Relaxed structures: Pnma GeS(100) on F-43m SiC(110)

5 cells of GeS(100) on 6 of SiC(110), with [001] along [001]; the film is strained by +2.5% and −1.3% in the plane and −0.1% along its normal. The learned potential PET-MAD placed the film on the substrate, for up to three pairs of terminations. DFT then relaxed up to 6 Å on each side of the interface, with the rest of the substrate held and the rest of the film rigid, and the same atoms of each slab alone.

The interface (72 C, 50 Ge, 50 S and 72 Si atoms), relaxed in r2SCAN+rVV10:
244
Lattice="0 4.3503 0 -18.4569 0 0 0 0 57.6" pbc="T T F"
C -15.383 1.129 7.194
C -12.307 1.129 7.194
C -9.231 1.129 7.194
C -6.155 1.129 7.194
C -3.079 1.129 7.194
C -0.002 1.129 7.194
Si -16.923 1.952 7.431
Si -13.846 1.952 7.431
Si -10.77 1.952 7.431
Si -7.694 1.952 7.431
Si -4.618 1.952 7.431
Si -1.542 1.952 7.431
Si -15.382 0.003 8.663
Si -12.306 0.003 8.663
Si -9.23 0.003 8.663
Si -6.154 0.003 8.663
Si -3.077 0.003 8.663
Si -0.001 0.003 8.663
C -16.921 3.291 8.701
C -13.845 3.291 8.701
C -10.768 3.291 8.701
C -7.692 3.291 8.701
C -4.616 3.291 8.701
C -1.54 3.291 8.701
C -15.382 1.085 10.245
C -12.306 1.085 10.245
C -9.23 1.085 10.245
C -6.154 1.085 10.245
C -3.078 1.085 10.245
C -0.002 1.085 10.245
Si -16.92 2.173 10.271
Si -13.844 2.173 10.271
Si -10.768 2.173 10.271
Si -7.692 2.173 10.271
Si -4.616 2.173 10.271
Si -1.539 2.173 10.271
Si -15.382 0.003 11.786
Si -12.306 0.003 11.786
Si -9.229 0.003 11.786
Si -6.153 0.003 11.786
Si -3.077 0.003 11.786
Si -0.001 0.003 11.786
C -16.921 3.267 11.79
C -13.844 3.267 11.79
C -10.768 3.267 11.79
C -7.692 3.267 11.79
C -4.616 3.267 11.79
C -1.54 3.267 11.79
C -15.381 1.088 13.324
C -12.305 1.088 13.324
C -9.228 1.088 13.324
C -6.152 1.088 13.324
C -3.076 1.088 13.324
C 0 1.088 13.324
Si -16.919 2.175 13.324
Si -13.843 2.175 13.324
Si -10.767 2.175 13.324
Si -7.69 2.175 13.324
Si -4.614 2.175 13.324
Si -1.538 2.175 13.324
Si -15.381 0 14.862
Si -12.305 0 14.862
Si -9.228 0 14.862
Si -6.152 0 14.862
Si -3.076 0 14.862
Si 0 0 14.862
C -16.919 3.263 14.862
C -13.843 3.263 14.862
C -10.767 3.263 14.862
C -7.69 3.263 14.862
C -4.614 3.263 14.862
C -1.538 3.263 14.862
C -15.381 1.088 16.4
C -12.305 1.088 16.4
C -9.228 1.088 16.4
C -6.152 1.088 16.4
C -3.076 1.088 16.4
C 0 1.088 16.4
Si -16.919 2.175 16.4
Si -13.843 2.175 16.4
Si -10.767 2.175 16.4
Si -7.69 2.175 16.4
Si -4.614 2.175 16.4
Si -1.538 2.175 16.4
Si -15.381 0 17.939
Si -12.305 0 17.939
Si -9.228 0 17.939
Si -6.152 0 17.939
Si -3.076 0 17.939
Si 0 0 17.939
C -16.919 3.263 17.939
C -13.843 3.263 17.939
C -10.767 3.263 17.939
C -7.69 3.263 17.939
C -4.614 3.263 17.939
C -1.538 3.263 17.939
C -9.229 1.095 19.446
C -15.378 1.089 19.49
C -12.308 1.09 19.48
C -6.147 1.089 19.47
C -3.075 1.084 19.487
C 0.002 1.087 19.491
Si -16.916 2.179 19.493
Si -13.838 2.182 19.489
Si -10.771 2.176 19.466
Si -7.689 2.171 19.455
Si -4.613 2.175 19.482
Si -1.538 2.177 19.492
Si -15.369 0.003 21.031
Si -12.288 0.01 21.025
Si 0.002 0.001 21.034
C -4.621 3.25 21.035
C -16.911 3.264 21.049
C -13.831 3.268 21.042
C -10.768 3.265 20.982
C -7.688 3.271 20.967
C -1.54 3.26 21.046
Si -9.238 4.348 20.961
Si -6.155 4.344 20.996
Si -3.084 4.343 21.028
C -9.227 1.11 22.444
C -6.189 1.07 22.546
Si -7.716 2.171 22.474
C -18.454 1.105 22.583
C -15.351 1.105 22.583
C -12.272 1.107 22.583
C -3.098 1.089 22.575
Si -16.902 2.178 22.61
Si -13.795 2.175 22.591
Si -10.734 2.213 22.556
Si -4.65 2.153 22.594
Si -1.553 2.172 22.609
Si -9.247 0.017 23.947
C -7.781 3.235 24.012
C -10.682 3.289 24.042
Si -15.334 4.314 24.046
Si -6.227 4.253 24.018
Si -3.129 4.296 24.044
Si -0.004 4.31 24.049
C -16.892 3.295 24.127
C -13.764 3.293 24.117
C -4.677 3.256 24.11
C -1.563 3.284 24.123
Si -12.173 4.288 24.062
Ge -8.534 1.926 25.36
S -6.468 0.892 25.91
S -15.269 0.945 25.995
S -3.214 0.918 25.977
S 0 0.928 25.99
S -11.893 0.965 26.006
Ge -13.59 2.508 25.964
Ge -4.85 2.62 26.127
Ge -1.609 2.628 26.134
Ge -16.882 2.655 26.138
S -8.952 2.664 27.453
Ge -12.561 3.768 27.976
Ge -8.415 0.631 28.873
S -14.067 0.902 28.951
S -6.188 1.162 29.049
S -17.615 0.97 29.156
S -2.728 0.978 29.177
Ge -15.853 3.907 29.658
Ge -4.559 3.945 29.705
Ge -0.961 3.938 29.763
Ge -17.505 2.411 31.858
Ge -13.814 2.411 31.858
Ge -10.123 2.411 31.858
Ge -6.431 2.411 31.858
Ge -2.74 2.411 31.858
S -15.659 0.831 32.15
S -11.968 0.831 32.15
S -8.276 0.831 32.15
S -4.585 0.831 32.15
S -0.893 0.831 32.15
S -17.504 3.005 34.218
S -13.813 3.005 34.218
S -10.121 3.005 34.218
S -6.43 3.005 34.218
S -2.738 3.005 34.218
Ge -15.659 0.235 34.509
Ge -11.967 0.235 34.509
Ge -8.276 0.235 34.509
Ge -4.585 0.235 34.509
Ge -0.893 0.235 34.509
Ge -17.506 1.361 37.112
Ge -13.815 1.361 37.112
Ge -10.124 1.361 37.112
Ge -6.432 1.361 37.112
Ge -2.741 1.361 37.112
S -15.661 2.942 37.403
S -11.97 2.942 37.403
S -8.278 2.942 37.403
S -4.587 2.942 37.403
S -0.895 2.942 37.403
S -17.505 0.766 39.472
S -13.814 0.766 39.472
S -10.122 0.766 39.472
S -6.431 0.766 39.472
S -2.74 0.766 39.472
Ge -15.66 3.536 39.763
Ge -11.968 3.536 39.763
Ge -8.277 3.536 39.763
Ge -4.585 3.536 39.763
Ge -0.894 3.536 39.763
Ge -17.505 2.411 42.365
Ge -13.814 2.411 42.365
Ge -10.123 2.411 42.365
Ge -6.431 2.411 42.365
Ge -2.74 2.411 42.365
S -15.659 0.831 42.656
S -11.968 0.831 42.656
S -8.276 0.831 42.656
S -4.585 0.831 42.656
S -0.893 0.831 42.656
S -17.504 3.005 44.724
S -13.813 3.005 44.724
S -10.121 3.005 44.724
S -6.43 3.005 44.724
S -2.738 3.005 44.724
Ge -15.659 0.235 45.015
Ge -11.967 0.235 45.015
Ge -8.276 0.235 45.015
Ge -4.585 0.235 45.015
Ge -0.893 0.235 45.015
Ge -17.499 1.251 47.726
Ge -13.808 1.251 47.726
Ge -10.117 1.251 47.726
Ge -6.425 1.251 47.726
Ge -2.734 1.251 47.726
S -15.653 2.835 48.022
S -11.962 2.835 48.022
S -8.27 2.835 48.022
S -4.579 2.835 48.022
S -0.887 2.835 48.022
S -17.501 0.648 50.054
S -13.809 0.648 50.054
S -10.118 0.648 50.054
S -6.427 0.648 50.054
S -2.735 0.648 50.054
Ge -15.658 3.406 50.357
Ge -11.967 3.406 50.357
Ge -8.275 3.406 50.357
Ge -4.584 3.406 50.357
Ge -0.893 3.406 50.357

The strained slab of Pnma GeS(100) alone (50 Ge and 50 S atoms), relaxed in r2SCAN+rVV10:
100
Lattice="0 4.3503 0 -18.4569 0 0 0 0 38.4" pbc="T T F"
Ge -17.471 1.307 7.323
Ge -13.78 1.307 7.323
Ge -10.088 1.306 7.323
Ge -6.397 1.307 7.323
Ge -2.705 1.306 7.322
S -15.625 2.891 7.6
S -11.934 2.891 7.6
S -8.243 2.891 7.6
S -4.551 2.891 7.6
S -0.86 2.891 7.6
S -17.471 0.728 9.651
S -13.78 0.729 9.651
S -10.088 0.728 9.651
S -6.397 0.728 9.651
S -2.706 0.728 9.651
Ge -15.626 3.493 9.937
Ge -11.935 3.493 9.937
Ge -8.243 3.493 9.937
Ge -4.552 3.493 9.937
Ge -0.86 3.493 9.937
Ge -17.474 2.473 12.621
Ge -13.782 2.473 12.621
Ge -10.091 2.473 12.621
Ge -6.4 2.473 12.621
Ge -2.708 2.473 12.621
S -15.627 0.892 12.912
S -11.936 0.892 12.912
S -8.245 0.892 12.912
S -4.553 0.892 12.912
S -0.862 0.892 12.912
S -17.473 3.067 14.98
S -13.781 3.067 14.98
S -10.09 3.067 14.98
S -6.398 3.067 14.98
S -2.707 3.067 14.98
Ge -15.627 0.297 15.271
Ge -11.936 0.297 15.271
Ge -8.245 0.297 15.271
Ge -4.553 0.297 15.271
Ge -0.862 0.297 15.271
Ge -17.475 1.423 17.875
Ge -13.784 1.423 17.875
Ge -10.092 1.423 17.875
Ge -6.401 1.423 17.875
Ge -2.709 1.423 17.875
S -15.63 3.004 18.165
S -11.938 3.004 18.165
S -8.247 3.004 18.165
S -4.555 3.004 18.165
S -0.864 3.004 18.165
S -17.474 0.828 20.234
S -13.782 0.828 20.234
S -10.091 0.828 20.234
S -6.4 0.828 20.234
S -2.708 0.828 20.234
Ge -15.628 3.597 20.525
Ge -11.937 3.597 20.525
Ge -8.245 3.597 20.525
Ge -4.554 3.597 20.525
Ge -0.862 3.597 20.525
Ge -17.474 2.473 23.127
Ge -13.782 2.473 23.127
Ge -10.091 2.473 23.127
Ge -6.4 2.473 23.127
Ge -2.708 2.473 23.127
S -15.627 0.892 23.418
S -11.936 0.892 23.418
S -8.245 0.892 23.418
S -4.553 0.892 23.418
S -0.862 0.892 23.418
S -17.473 3.067 25.486
S -13.781 3.067 25.486
S -10.09 3.067 25.486
S -6.398 3.067 25.486
S -2.707 3.067 25.486
Ge -15.627 0.297 25.777
Ge -11.936 0.297 25.777
Ge -8.245 0.297 25.777
Ge -4.553 0.297 25.777
Ge -0.862 0.297 25.777
Ge -17.468 1.312 28.488
Ge -13.777 1.312 28.488
Ge -10.085 1.312 28.488
Ge -6.394 1.312 28.488
Ge -2.702 1.312 28.488
S -15.622 2.897 28.785
S -11.93 2.897 28.785
S -8.239 2.897 28.785
S -4.547 2.897 28.785
S -0.856 2.897 28.785
S -17.469 0.71 30.816
S -13.778 0.71 30.816
S -10.086 0.71 30.816
S -6.395 0.71 30.816
S -2.704 0.71 30.816
Ge -15.627 3.467 31.119
Ge -11.935 3.467 31.119
Ge -8.244 3.467 31.119
Ge -4.553 3.467 31.119
Ge -0.861 3.467 31.119
